Relaxed point defects in TiHf2O6 (Pbcn)

Each is one defect in a periodic cell, named by the atoms that it adds and removes. Nearby atoms may have rearranged, and its site needn't be the most stable one. Unless it was free, the lattice is the bulk crystal's, which may come from another functional.

One interstitial O atom (Hf32O97Ti16, charge -3, atomic moments summing to 0.9 μB), loosely relaxed in r2SCAN:
145
Lattice="0 -11.1933 0 0 -5.5966 10.1924 -14.4359 0 0" pbc="T T T"
O -10.623 -0.631 0.205
O -10.937 -8.999 0.271
O -6.15 -9.005 0.313
O -10.702 -6.176 0.269
O -10.953 -3.388 0.263
O -1.047 -0.61 0.348
O -1.021 -6.228 0.357
O -6.127 -3.403 0.402
O -1.244 -9.071 0.526
O -5.944 -6.276 0.523
O -1.276 -3.492 0.5
O -5.912 -0.657 0.548
Hf -9.529 -10.206 1.139
Hf -12.018 -1.728 1.123
Hf -12.059 -7.388 1.161
Hf -9.546 -4.542 1.158
Ti -14.418 -10.257 1.281
Ti -7.236 -7.503 1.27
Ti -14.428 -4.65 1.252
Ti -7.171 -1.846 1.33
Hf -4.866 -10.138 1.398
Hf -2.373 -7.352 1.392
Hf -4.862 -4.636 1.408
Hf -2.356 -1.794 1.353
O -8.464 -11.867 2.018
O -13.14 -9.084 2.02
O -8.495 -6.254 1.983
O -13.167 -3.464 1.991
O -8.246 -9.013 2.138
O -13.393 -11.826 2.171
O -13.354 -6.199 2.181
O -8.243 -3.404 2.219
O -3.704 -11.777 2.256
O -3.437 -8.991 2.269
O -3.758 -6.223 2.303
O -3.463 -3.405 2.257
O -10.757 -10.678 2.738
O -10.942 -7.841 2.824
O -6.156 -7.811 2.791
O -10.691 -5.024 2.809
O -10.954 -2.237 2.801
O -1.019 -10.601 2.907
O -1.041 -5.015 2.886
O -6.128 -2.222 2.943
O -1.187 -7.763 3.045
O -5.914 -10.553 3.098
O -5.962 -4.984 3.119
O -1.25 -2.162 3.07
Hf -9.576 -12.224 3.743
Hf -9.577 -6.629 3.7
Hf -12.059 -3.832 3.704
Ti -14.422 -12.145 3.792
Hf -11.999 -9.462 3.754
Ti -14.409 -6.55 3.797
Ti -7.197 -3.757 3.819
Hf -4.832 -12.201 3.928
Hf -2.358 -3.866 3.934
Hf -2.342 -9.445 3.961
Ti -7.15 -9.271 3.958
Hf -4.908 -6.758 4.044
O -8.61 -10.532 4.377
O -13.145 -7.758 4.538
O -8.495 -4.926 4.524
O -13.153 -13.334 4.552
O -13.352 -10.621 4.739
O -8.265 -7.762 4.685
O -3.232 -7.717 4.73
O -13.355 -5.002 4.738
O -8.264 -13.399 4.754
O -3.444 -13.409 4.804
O -3.756 -10.575 4.838
O -3.736 -5.03 4.822
O -5.587 -8.471 5.089
O -1.045 -11.782 5.425
O -10.674 -11.718 5.395
O -10.885 -8.946 5.397
O -1.001 -6.181 5.437
O -10.701 -6.149 5.361
O -10.934 -3.345 5.362
O -6.142 -3.341 5.436
O -5.923 -11.843 5.641
O -1.246 -3.45 5.633
O -1.217 -9.055 5.655
O -5.996 -6.108 5.67
O -7.211 -9.606 6.082
Hf -12.031 -12.926 6.256
Hf -9.317 -10.059 6.268
Ti -7.178 -7.572 6.336
Hf -12.066 -7.341 6.255
Hf -9.534 -4.562 6.274
Ti -7.197 -13.072 6.361
Ti -14.413 -10.278 6.361
Hf -5.086 -10.035 6.428
Ti -14.421 -4.649 6.361
Hf -2.377 -12.901 6.486
Hf -2.323 -7.328 6.477
Hf -4.877 -4.545 6.46
O -8.422 -6.156 7.042
O -13.143 -14.655 7.098
O -8.451 -11.819 7.097
O -13.162 -9.063 7.076
O -8.258 -14.543 7.28
O -13.354 -11.788 7.302
O -3.739 -11.7 7.343
O -3.501 -8.943 7.303
O -13.38 -6.187 7.296
O -3.464 -14.531 7.354
O -3.71 -6.145 7.36
O -8.627 -8.592 7.654
O -10.941 -13.427 7.926
O -10.629 -10.588 7.896
O -10.658 -5.057 7.91
O -6.13 -13.419 7.966
O -1.053 -10.633 7.977
O -6.103 -7.861 7.982
O -11.085 -7.772 7.964
O -1.05 -5.015 7.984
O -1.251 -13.34 8.173
O -1.245 -7.769 8.187
O -5.924 -4.947 8.198
O -5.911 -10.542 8.26
Hf -9.453 -6.793 8.682
Hf -12.034 -15.085 8.795
Hf -9.56 -12.209 8.801
Hf -12.043 -9.466 8.773
Ti -7.216 -14.946 8.916
Ti -14.424 -12.149 8.93
Hf -2.408 -9.465 8.948
Ti -14.422 -6.557 8.925
Hf -2.36 -15.039 9.012
Hf -4.858 -12.214 8.988
Ti -7.213 -9.278 8.975
Hf -4.85 -6.636 9.005
O -8.435 -16.185 9.611
O -13.158 -13.366 9.643
O -8.476 -10.566 9.664
O -13.19 -7.766 9.659
O -13.352 -16.225 9.846
O -8.271 -13.425 9.792
O -13.382 -10.61 9.819
O -3.726 -16.222 9.912
O -3.458 -13.421 9.905
O -3.698 -10.649 9.943
O -3.465 -7.832 9.876
O -8.227 -7.798 9.977

One interstitial Hf atom (Hf33O96Ti16, charge +4), loosely relaxed in r2SCAN:
145
Lattice="0 -11.1933 0 0 -5.5966 10.1924 -14.4359 0 0" pbc="T T T"
O -10.643 -0.566 0.211
O -10.959 -8.964 0.303
O -6.124 -8.954 0.304
O -10.735 -6.182 0.327
O -10.975 -3.371 0.27
O -1.057 -0.59 0.345
O -1.044 -6.155 0.37
O -6.175 -3.414 0.358
O -1.273 -3.39 0.532
O -5.898 -0.697 0.539
O -1.225 -9.053 0.585
O -5.967 -6.253 0.597
Hf -9.464 -10.129 1.04
Ti -14.424 -10.385 1.114
Hf -12.042 -1.701 1.117
Ti -14.382 -4.549 1.181
Hf -9.595 -4.536 1.191
Hf -4.939 -10.185 1.336
Ti -7.23 -7.46 1.306
Hf -12.036 -7.386 1.276
Ti -7.195 -1.891 1.267
Hf -2.386 -7.309 1.368
Hf -4.868 -4.542 1.399
Hf -2.431 -1.704 1.392
O -8.391 -11.835 1.974
O -8.493 -6.255 2.013
O -13.153 -3.411 2.003
O -13.434 -11.809 2.184
O -13.144 -9.137 2.233
O -8.239 -9.015 2.203
O -3.573 -8.912 2.19
O -13.375 -6.127 2.206
O -8.306 -3.359 2.24
O -3.718 -6.121 2.292
O -3.525 -3.275 2.294
O -3.621 -11.591 2.504
O -10.579 -10.764 2.641
O -10.705 -5.065 2.838
O -10.924 -2.241 2.776
O -10.889 -7.947 2.902
O -6.175 -7.826 2.907
O -1.058 -4.84 2.887
O -6.16 -2.248 2.883
O -1.067 -10.472 2.974
O -5.931 -10.567 3.119
O -1.243 -7.587 3.073
O -5.96 -4.965 3.102
O -1.297 -2.086 3.085
Hf -9.474 -12.299 3.642
Hf -9.542 -6.645 3.749
Hf -11.992 -3.773 3.688
Ti -14.433 -12.2 3.829
Hf -11.623 -9.686 3.829
Hf -2.814 -9.703 3.835
Ti -7.214 -9.357 3.832
Hf 0 -8.909 3.828
Ti -0.002 -6.033 3.823
Ti -7.215 -3.763 3.829
Hf -4.884 -6.646 3.911
Hf -4.959 -12.3 4.024
Hf -2.439 -3.769 3.975
O -8.494 -10.569 4.545
O -13.135 -13.282 4.574
O -13.163 -7.614 4.584
O -8.467 -4.967 4.559
O -13.367 -10.475 4.682
O -8.272 -13.443 4.781
O -3.54 -7.952 4.756
O -8.25 -7.825 4.753
O -3.721 -5.066 4.825
O -13.364 -4.853 4.774
O -3.507 -13.437 4.889
O -3.851 -10.774 5.034
O -10.803 -11.596 5.169
O -1.292 -9.14 5.419
O -10.708 -6.123 5.369
O -6.122 -3.36 5.417
O -10.905 -3.279 5.369
O -0.999 -11.812 5.474
O -6.187 -9.018 5.457
O -10.846 -8.911 5.473
O -1.049 -6.135 5.453
O -5.935 -6.257 5.647
O -6.043 -11.836 5.689
O -1.274 -3.414 5.659
Hf -11.998 -12.902 6.268
Hf -9.487 -10.192 6.33
Hf -12.043 -7.308 6.294
Hf -9.56 -4.545 6.262
Ti -7.235 -13.088 6.395
Ti -7.197 -7.462 6.357
Hf -2.393 -7.389 6.381
Hf -2.388 -12.892 6.547
Ti -0.002 -10.387 6.542
Ti -0.041 -4.556 6.473
Hf -4.835 -4.537 6.472
Hf -4.967 -10.132 6.629
O -13.156 -14.588 7.128
O -8.53 -11.896 7.127
O -13.202 -9.058 7.076
O -8.462 -6.257 7.067
O -8.25 -14.614 7.305
O -13.376 -11.787 7.312
O -13.388 -6.162 7.289
O -3.697 -6.185 7.334
O -3.451 -14.569 7.392
O -8.295 -8.961 7.354
O -3.468 -8.968 7.359
O -3.788 -11.764 7.457
O -10.94 -13.443 7.934
O -10.731 -10.698 7.887
O -10.98 -7.842 7.947
O -10.683 -5.05 7.905
O -6.158 -13.454 7.988
O -1.11 -10.637 7.994
O -6.104 -7.918 7.96
O -1.26 -7.766 8.091
O -1.008 -4.974 8.056
O -1.245 -13.343 8.218
O -5.906 -4.987 8.184
O -6.029 -10.629 8.276
Hf -12.02 -15.04 8.802
Hf -12.05 -9.453 8.783
Hf -9.53 -6.697 8.773
Ti -0.001 -6.616 8.831
Ti -7.177 -14.957 8.887
Hf -9.58 -12.275 8.893
Ti -14.43 -12.21 9.02
Ti -7.251 -9.361 8.97
Hf -4.849 -6.681 8.963
Hf -2.375 -15.054 9.071
Hf -4.902 -12.299 9.085
Hf -2.407 -9.446 9.05
O -8.4 -16.222 9.585
O -13.185 -7.745 9.638
O -8.522 -10.582 9.672
O -13.168 -13.359 9.759
O -13.42 -10.568 9.795
O -13.32 -16.231 9.856
O -8.321 -13.51 9.893
O -3.447 -13.44 9.908
O -3.745 -10.648 9.949
O -8.269 -7.853 9.865
O -3.489 -7.848 9.92
O -3.695 -16.298 9.971

One interstitial Hf atom (Hf33O96Ti16, charge +3, atomic moments summing to 0.9 μB), loosely relaxed in r2SCAN:
145
Lattice="0 -11.1933 0 0 -5.5966 10.1924 -14.4359 0 0" pbc="T T T"
O -10.653 -0.572 0.234
O -10.959 -8.973 0.308
O -6.145 -8.965 0.313
O -10.729 -6.18 0.325
O -10.979 -3.376 0.282
O -1.056 -6.161 0.352
O -6.176 -3.418 0.357
O -1.063 -0.585 0.353
O -1.277 -3.388 0.519
O -5.915 -0.702 0.53
O -1.235 -9.053 0.577
O -5.967 -6.257 0.581
Ti -14.429 -10.374 1.13
Hf -9.482 -10.136 1.064
Hf -12.058 -1.719 1.134
Ti -14.426 -4.57 1.229
Hf -9.6 -4.539 1.195
Hf -4.947 -10.199 1.324
Ti -7.229 -7.458 1.3
Hf -12.044 -7.379 1.266
Hf -2.405 -7.299 1.34
Ti -7.204 -1.893 1.273
Hf -4.861 -4.543 1.395
Hf -2.43 -1.723 1.384
O -8.41 -11.848 1.984
O -8.49 -6.252 2.013
O -13.162 -3.413 2.008
O -13.436 -11.804 2.184
O -13.164 -9.12 2.223
O -8.243 -9.015 2.202
O -3.613 -8.905 2.169
O -13.376 -6.145 2.184
O -8.3 -3.368 2.237
O -3.743 -6.129 2.28
O -3.521 -3.287 2.293
O -3.636 -11.612 2.456
O -10.588 -10.741 2.681
O -10.708 -5.062 2.844
O -1.088 -4.849 2.838
O -10.936 -2.238 2.792
O -10.882 -7.93 2.888
O -6.183 -7.817 2.908
O -6.161 -2.241 2.885
O -1.064 -10.467 2.975
O -5.941 -10.566 3.109
O -1.366 -7.666 3.061
O -5.964 -4.959 3.098
O -1.289 -2.082 3.083
Hf -9.499 -12.297 3.665
Hf -9.54 -6.639 3.749
Hf -12.032 -3.796 3.7
Ti -14.432 -12.189 3.83
Hf -2.792 -9.629 3.807
Ti -7.215 -9.359 3.829
Hf -14.433 -8.883 3.833
Ti -14.431 -6.155 3.829
Ti -7.215 -3.757 3.83
Hf -11.637 -9.625 3.854
Hf -4.889 -6.638 3.913
Hf -4.929 -12.297 3.998
Hf -2.397 -3.794 3.962
O -13.138 -13.275 4.577
O -8.487 -10.567 4.55
O -13.061 -7.666 4.6
O -8.466 -4.96 4.562
O -13.359 -10.465 4.686
O -8.269 -13.436 4.776
O -3.55 -7.931 4.77
O -8.246 -7.817 4.752
O -3.72 -5.063 4.817
O -13.342 -4.849 4.825
O -3.493 -13.43 4.871
O -3.843 -10.741 4.982
O -10.788 -11.617 5.21
O -1.271 -9.118 5.436
O -10.685 -6.13 5.383
O -6.128 -3.37 5.424
O -10.909 -3.29 5.37
O -0.992 -11.806 5.477
O -6.188 -9.017 5.459
O -10.813 -8.906 5.491
O -1.05 -6.148 5.479
O -5.939 -6.252 5.649
O -6.019 -11.849 5.679
O -1.268 -3.415 5.655
Hf -12 -12.917 6.277
Hf -9.481 -10.201 6.337
Hf -12.023 -7.303 6.323
Hf -9.567 -4.545 6.267
Ti -7.224 -13.09 6.388
Ti -7.2 -7.46 6.36
Hf -2.384 -7.382 6.39
Ti -0.005 -4.572 6.433
Hf -2.368 -12.911 6.529
Ti -14.433 -10.375 6.527
Hf -4.829 -4.538 6.467
Hf -4.948 -10.136 6.597
O -13.153 -14.582 7.142
O -8.513 -11.897 7.131
O -13.19 -9.052 7.086
O -8.463 -6.259 7.081
O -8.252 -14.612 7.304
O -13.362 -11.777 7.312
O -8.282 -8.966 7.348
O -13.37 -6.161 7.312
O -3.701 -6.182 7.334
O -3.449 -14.569 7.381
O -3.775 -11.766 7.427
O -3.47 -8.973 7.354
O -10.931 -13.446 7.94
O -10.717 -10.688 7.907
O -10.686 -5.054 7.913
O -6.159 -13.448 7.989
O -1.103 -10.635 7.991
O -10.963 -7.85 7.967
O -6.118 -7.894 7.971
O -1.262 -7.767 8.101
O -1.006 -4.987 8.052
O -1.243 -13.345 8.214
O -5.914 -4.976 8.179
O -6.012 -10.612 8.257
Hf -12.027 -15.039 8.812
Hf -12.068 -9.465 8.8
Hf -9.536 -6.692 8.791
Ti -0.007 -6.601 8.84
Ti -7.187 -14.953 8.889
Hf -9.577 -12.268 8.887
Ti -14.423 -12.193 9.009
Ti -7.241 -9.357 8.967
Hf -2.402 -9.446 9.04
Hf -4.851 -6.672 8.965
Hf -2.361 -15.06 9.054
Hf -4.892 -12.288 9.063
O -8.415 -16.209 9.598
O -13.186 -7.745 9.641
O -13.165 -13.361 9.75
O -8.512 -10.574 9.676
O -13.422 -10.581 9.807
O -3.708 -16.286 9.948
O -13.326 -16.226 9.865
O -8.311 -13.49 9.883
O -3.464 -13.445 9.888
O -3.741 -10.651 9.943
O -8.269 -7.85 9.865
O -3.497 -7.848 9.913

One interstitial Ti atom (Hf32O96Ti17, charge +4), loosely relaxed in r2SCAN:
145
Lattice="0 -11.1933 0 0 -5.5966 10.1924 -14.4359 0 0" pbc="T T T"
O -10.925 -3.313 0.243
O -10.967 -8.95 0.26
O -10.661 -6.162 0.276
O -1.108 -6.091 0.308
O -6.116 -3.373 0.329
O -10.706 -0.555 0.294
O -1.05 -0.551 0.335
O -6.2 -9.02 0.398
O -1.296 -9.015 0.528
O -5.956 -6.238 0.45
O -1.196 -3.376 0.612
O -5.969 -0.656 0.555
Hf -12.114 -7.299 1.126
Hf -9.597 -4.545 1.137
Ti -0.025 -10.239 1.235
Hf -9.625 -10.145 1.161
Ti -7.213 -7.392 1.202
Hf -12.08 -1.733 1.225
Hf -2.355 -7.329 1.321
Ti -14.408 -4.642 1.308
Ti -7.218 -1.795 1.347
Hf -4.836 -10.14 1.409
Hf -4.809 -4.55 1.385
Hf -2.319 -1.702 1.42
O -13.237 -8.973 1.934
O -8.466 -6.254 1.99
O -13.139 -3.418 2.018
O -8.477 -11.834 2.096
O -8.233 -3.423 2.148
O -13.325 -11.685 2.238
O -8.317 -8.971 2.219
O -13.383 -6.146 2.211
O -3.775 -11.761 2.267
O -3.509 -8.909 2.303
O -3.729 -6.153 2.252
O -3.467 -3.353 2.285
O -1.08 -10.631 2.849
O -10.998 -7.832 2.756
O -10.678 -5.033 2.807
O -10.669 -10.62 2.868
O -6.161 -7.813 2.907
O -1.043 -4.988 2.896
O -10.918 -2.222 2.859
O -6.175 -2.229 2.904
O -5.98 -10.537 3.118
O -1.313 -7.706 3.084
O -5.94 -4.991 3.069
O -1.252 -2.142 3.129
Hf -12.177 -9.456 3.591
Ti -7.222 -9.234 3.69
Hf -9.604 -6.696 3.667
Hf -12.062 -3.866 3.726
Ti -7.258 -3.832 3.729
Hf -9.608 -12.228 3.798
Ti -14.42 -12.131 3.842
Ti -0.017 -6.51 3.813
Hf -4.845 -12.267 3.911
Hf -2.285 -9.411 3.878
Hf -4.787 -6.677 3.923
Hf -2.347 -3.848 3.933
O -13.245 -7.753 4.518
O -8.486 -4.981 4.545
O -13.156 -13.335 4.551
O -8.276 -13.461 4.748
O -3.659 -10.675 4.741
O -13.399 -10.583 4.748
O -8.23 -7.791 4.735
O -3.506 -13.455 4.829
O -8.438 -10.479 4.82
O -3.697 -5.105 4.829
O -13.353 -5.032 4.775
O -3.595 -7.984 5.011
O -11.054 -8.844 5.198
O -10.721 -6.153 5.323
O -1.041 -11.765 5.443
O -10.726 -11.672 5.442
O -1.058 -6.153 5.425
O -6.14 -3.49 5.427
O -10.944 -3.339 5.372
O -6.192 -9.147 5.539
O -6.031 -11.884 5.624
O -1.279 -9.025 5.65
O -5.926 -6.305 5.621
O -1.258 -3.43 5.64
Hf -12.16 -7.303 6.195
Hf -9.647 -4.612 6.228
Hf -12.103 -12.948 6.286
Hf -9.965 -9.941 6.339
Ti -7.218 -13.488 6.369
Ti -7.212 -10.651 6.375
Ti 0.001 -10.233 6.369
Hf -4.467 -9.937 6.391
Ti -7.218 -7.399 6.369
Ti 0.001 -4.635 6.369
Hf -2.332 -12.947 6.451
Hf -2.274 -7.302 6.543
Hf -4.787 -4.611 6.509
O -13.177 -14.623 7.097
O -8.405 -11.883 7.11
O -13.157 -9.024 7.088
O -8.509 -6.306 7.117
O -8.242 -9.147 7.199
O -8.294 -14.682 7.312
O -13.391 -11.763 7.296
O -3.708 -11.668 7.294
O -13.377 -6.153 7.312
O -3.49 -14.53 7.366
O -3.714 -6.154 7.414
O -3.381 -8.843 7.541
O -10.843 -7.977 7.731
O -10.929 -13.453 7.909
O -5.993 -10.478 7.917
O -10.735 -5.101 7.91
O -6.159 -13.457 7.99
O -10.77 -10.673 7.994
O -1.034 -10.583 7.99
O -6.206 -7.79 8.005
O -1.081 -5.032 7.962
O -1.278 -13.335 8.186
O -1.191 -7.753 8.218
O -5.946 -4.978 8.194
Hf -12.087 -15.039 8.804
Hf -9.587 -12.267 8.828
Hf -9.648 -6.673 8.814
Hf -4.824 -12.227 8.939
Ti -0.014 -12.13 8.896
Hf -12.146 -9.41 8.857
Ti -14.416 -6.511 8.925
Hf -2.372 -15.058 9.011
Ti -7.176 -15.023 9.009
Hf -2.255 -9.454 9.146
Ti -7.215 -9.225 9.052
Hf -4.829 -6.694 9.071
O -13.182 -13.334 9.609
O -8.452 -10.537 9.619
O -8.494 -16.184 9.669
O -13.122 -7.707 9.654
O -13.39 -16.181 9.84
O -8.26 -13.423 9.835
O -8.276 -7.813 9.832
O -3.753 -16.227 9.931
O -3.515 -13.415 9.879
O -13.353 -10.629 9.888
O -3.763 -10.62 9.871
O -3.435 -7.831 9.982

One interstitial Ti atom (Hf32O96Ti17, charge +3, atomic moments summing to 0.9 μB), loosely relaxed in r2SCAN:
145
Lattice="0 -11.1933 0 0 -5.5966 10.1924 -14.4359 0 0" pbc="T T T"
O -10.967 -8.951 0.266
O -10.671 -6.157 0.296
O -1.102 -6.105 0.313
O -6.121 -3.38 0.321
O -10.931 -3.319 0.259
O -10.708 -0.555 0.296
O -1.05 -0.555 0.336
O -6.204 -9.013 0.386
O -1.292 -9.022 0.525
O -5.958 -6.237 0.464
O -1.207 -3.388 0.596
O -5.969 -0.66 0.551
Hf -12.107 -7.305 1.135
Hf -9.582 -4.542 1.15
Ti -0.02 -10.237 1.238
Hf -9.613 -10.144 1.157
Ti -7.212 -7.409 1.203
Hf -12.077 -1.735 1.226
Hf -2.357 -7.332 1.321
Ti -14.414 -4.641 1.306
Ti -7.221 -1.812 1.343
Hf -4.851 -10.138 1.395
Hf -4.821 -4.547 1.388
Hf -2.326 -1.708 1.411
O -13.227 -8.983 1.948
O -8.466 -6.258 1.994
O -13.142 -3.425 2.02
O -8.476 -11.834 2.083
O -3.763 -11.754 2.248
O -13.332 -11.7 2.233
O -8.311 -8.978 2.223
O -13.383 -6.15 2.21
O -3.727 -6.151 2.25
O -8.228 -3.417 2.158
O -3.503 -8.916 2.287
O -3.467 -3.353 2.279
O -10.993 -7.826 2.776
O -10.676 -5.027 2.818
O -10.668 -10.613 2.862
O -1.071 -10.626 2.852
O -6.156 -7.819 2.905
O -1.042 -4.988 2.897
O -10.924 -2.221 2.862
O -6.158 -2.233 2.888
O -5.972 -10.54 3.113
O -1.3 -7.705 3.074
O -5.939 -4.989 3.071
O -1.251 -2.141 3.119
Hf -12.16 -9.451 3.611
Ti -7.215 -9.241 3.701
Hf -9.595 -6.679 3.681
Hf -12.056 -3.862 3.733
Hf -9.601 -12.226 3.786
Ti -14.423 -12.132 3.839
Ti -0.009 -6.512 3.815
Ti -7.231 -3.809 3.781
Hf -4.831 -12.275 3.897
Hf -2.284 -9.402 3.872
Hf -4.796 -6.666 3.92
Hf -2.349 -3.851 3.931
O -13.229 -7.746 4.528
O -8.485 -4.975 4.548
O -13.159 -13.338 4.551
O -8.275 -13.437 4.73
O -3.63 -10.68 4.731
O -13.4 -10.581 4.746
O -8.224 -7.792 4.729
O -3.486 -13.455 4.821
O -8.432 -10.495 4.803
O -3.705 -5.093 4.825
O -13.357 -5.028 4.771
O -3.574 -7.959 4.968
O -11.042 -8.865 5.233
O -10.71 -6.154 5.339
O -1.035 -11.774 5.446
O -10.739 -11.684 5.426
O -1.057 -6.16 5.427
O -6.152 -3.487 5.417
O -10.944 -3.344 5.381
O -6.18 -9.14 5.534
O -5.922 -11.874 5.612
O -1.271 -9.026 5.643
O -5.93 -6.308 5.622
O -1.254 -3.439 5.638
Hf -12.136 -7.305 6.211
Hf -9.609 -4.587 6.246
Hf -12.107 -12.955 6.286
Ti -7.217 -13.319 6.37
Ti -7.217 -10.67 6.369
Ti 0.001 -10.232 6.369
Hf -9.953 -9.989 6.364
Hf -4.482 -9.991 6.375
Ti -7.217 -7.413 6.369
Ti 0.001 -4.644 6.369
Hf -2.328 -12.954 6.452
Hf -2.298 -7.305 6.527
Hf -4.826 -4.587 6.492
O -13.18 -14.632 7.1
O -8.513 -11.874 7.124
O -13.162 -9.026 7.095
O -8.505 -6.31 7.116
O -8.254 -9.14 7.204
O -8.282 -14.681 7.321
O -13.398 -11.773 7.293
O -3.696 -11.685 7.312
O -13.377 -6.159 7.311
O -3.49 -14.537 7.356
O -3.726 -6.155 7.398
O -3.392 -8.866 7.504
O -10.859 -7.96 7.768
O -10.948 -13.456 7.916
O -6.001 -10.495 7.935
O -10.728 -5.093 7.914
O -6.16 -13.436 8.009
O -10.802 -10.679 8.008
O -1.034 -10.582 7.993
O -6.211 -7.793 8.009
O -1.077 -5.029 7.967
O -1.275 -13.339 8.186
O -1.206 -7.746 8.21
O -5.949 -4.975 8.191
Hf -12.085 -15.044 8.806
Hf -9.602 -12.275 8.84
Hf -9.638 -6.666 8.819
Ti -0.011 -12.132 8.899
Hf -12.15 -9.403 8.866
Ti -14.425 -6.513 8.923
Hf -2.378 -15.055 9.004
Ti -7.203 -15.002 8.958
Hf -4.832 -12.226 8.953
Ti -7.217 -9.241 9.036
Hf -2.274 -9.451 9.125
Hf -4.839 -6.68 9.056
O -13.183 -13.334 9.619
O -8.46 -10.541 9.625
O -8.494 -16.183 9.667
O -13.134 -7.706 9.664
O -13.392 -16.182 9.84
O -8.28 -7.821 9.834
O -3.756 -16.222 9.92
O -8.278 -13.427 9.85
O -3.511 -13.415 9.877
O -13.362 -10.627 9.886
O -3.765 -10.613 9.876
O -3.44 -7.826 9.962

O in place of one Hf atom (Hf31O97Ti16, charge -2), loosely relaxed in r2SCAN:
144
Lattice="0 -11.1933 0 0 -5.5966 10.1924 -14.4359 0 0" pbc="T T T"
O -10.687 -0.54 0.075
O -10.921 -8.938 0.21
O -6.154 -8.982 0.322
O -10.722 -6.147 0.299
O -6.142 -3.399 0.317
O -10.895 -3.286 0.3
O -1.09 -0.578 0.337
O -1.026 -6.169 0.402
O -5.947 -6.249 0.53
O -1.268 -3.42 0.541
O -5.933 -0.651 0.533
O -1.328 -9.042 0.555
Hf -9.642 -10.179 1.159
Hf -9.598 -4.557 1.19
Ti -14.383 -10.183 1.327
Ti -7.217 -7.458 1.25
Hf -12.034 -7.448 1.35
Ti -14.399 -4.596 1.293
Ti -7.198 -1.863 1.265
Hf -11.896 -1.572 1.319
Hf -4.855 -10.137 1.366
Hf -2.351 -7.344 1.357
Hf -4.852 -4.545 1.385
Hf -2.367 -1.743 1.354
O -13.276 -8.951 1.865
O -8.399 -11.86 1.99
O -8.449 -6.254 1.987
O -13.14 -3.391 1.989
O -8.232 -9.036 2.146
O -13.454 -11.795 2.167
O -8.228 -3.411 2.168
O -3.727 -11.744 2.266
O -3.503 -8.95 2.292
O -3.743 -6.157 2.267
O -13.322 -6.102 2.254
O -3.471 -3.36 2.28
O -10.8 -11.103 2.468
O -10.752 -7.912 2.754
O -10.698 -5.099 2.831
O -6.177 -7.807 2.895
O -1.035 -4.919 2.893
O -10.853 -2.416 2.857
O -6.122 -2.22 2.877
O -0.986 -10.549 3.005
O -5.946 -10.549 3.086
O -1.313 -7.7 3.091
O -5.947 -4.954 3.086
O -1.274 -2.118 3.088
Hf -9.598 -12.244 3.678
Hf -9.573 -6.691 3.688
Hf -12.104 -3.911 3.695
Ti -0.019 -12.152 3.761
Ti -7.231 -9.345 3.775
Ti -0.007 -6.514 3.832
Ti -7.217 -3.739 3.81
Hf -4.844 -12.236 3.929
Hf -2.344 -9.388 3.942
Hf -4.853 -6.649 3.923
Hf -2.357 -3.849 3.957
O -13.175 -13.359 4.488
O -8.552 -10.52 4.497
O -12.074 -9.89 4.489
O -8.471 -4.936 4.527
O -8.241 -13.409 4.724
O -13.359 -7.629 4.678
O -3.443 -13.383 4.821
O -3.722 -10.608 4.82
O -8.294 -7.857 4.751
O -13.401 -4.984 4.803
O -3.769 -5.006 4.81
O -3.477 -7.804 4.855
O -13.023 -10.808 5.133
O -10.58 -11.862 5.413
O -6.164 -8.988 5.417
O -10.696 -6.235 5.358
O -1.142 -6.084 5.427
O -11.02 -3.398 5.377
O -6.142 -3.368 5.428
O -0.944 -11.741 5.455
O -11.248 -9.208 5.483
O -5.964 -11.828 5.625
O -5.958 -6.246 5.626
O -1.255 -3.387 5.642
O -1.252 -9.025 5.669
Hf -12.146 -12.862 6.2
Hf -12.178 -7.32 6.229
Hf -9.596 -4.53 6.218
Hf -9.558 -10.231 6.295
Ti -7.204 -7.466 6.34
Ti -7.218 -13.053 6.355
Ti -0.016 -4.625 6.397
Hf -2.299 -12.895 6.487
Ti -0.021 -10.193 6.51
Hf -4.851 -10.118 6.47
Hf -2.324 -7.298 6.508
Hf -4.857 -4.515 6.486
O -8.458 -6.233 7.037
O -13.206 -14.589 7.098
O -8.485 -11.837 7.125
O -13.243 -8.979 7.223
O -8.275 -14.581 7.264
O -3.467 -14.524 7.347
O -8.285 -8.988 7.289
O -13.391 -6.146 7.322
O -13.41 -11.781 7.384
O -3.737 -11.741 7.35
O -3.48 -8.936 7.374
O -3.746 -6.14 7.36
O -10.926 -7.861 7.821
O -10.99 -13.397 7.873
O -10.692 -5.021 7.861
O -6.151 -13.407 7.957
O -10.71 -10.614 7.957
O -1.1 -10.608 8.002
O -6.154 -7.817 7.955
O -1.084 -5.01 7.981
O -1.263 -13.326 8.212
O -5.955 -10.539 8.169
O -1.255 -7.734 8.208
O -5.964 -4.946 8.174
Hf -9.55 -6.674 8.717
Hf -12.07 -15.019 8.778
Hf -9.655 -12.254 8.848
Ti -7.246 -14.932 8.913
Hf -12.052 -9.363 8.885
Ti -7.23 -9.347 8.923
Hf -2.348 -15.034 9.025
Ti -14.375 -12.163 8.995
Hf -4.866 -12.238 9.001
Hf -2.365 -9.417 9.036
Hf -4.88 -6.637 9.003
Ti -14.396 -6.527 9.002
O -8.477 -16.131 9.624
O -13.123 -13.303 9.665
O -8.494 -10.528 9.658
O -13.087 -7.641 9.729
O -13.414 -16.141 9.816
O -8.254 -13.381 9.808
O -13.407 -10.532 9.832
O -8.23 -7.783 9.802
O -3.753 -16.216 9.897
O -3.502 -13.417 9.903
O -3.735 -10.625 9.911
O -3.502 -7.822 9.911
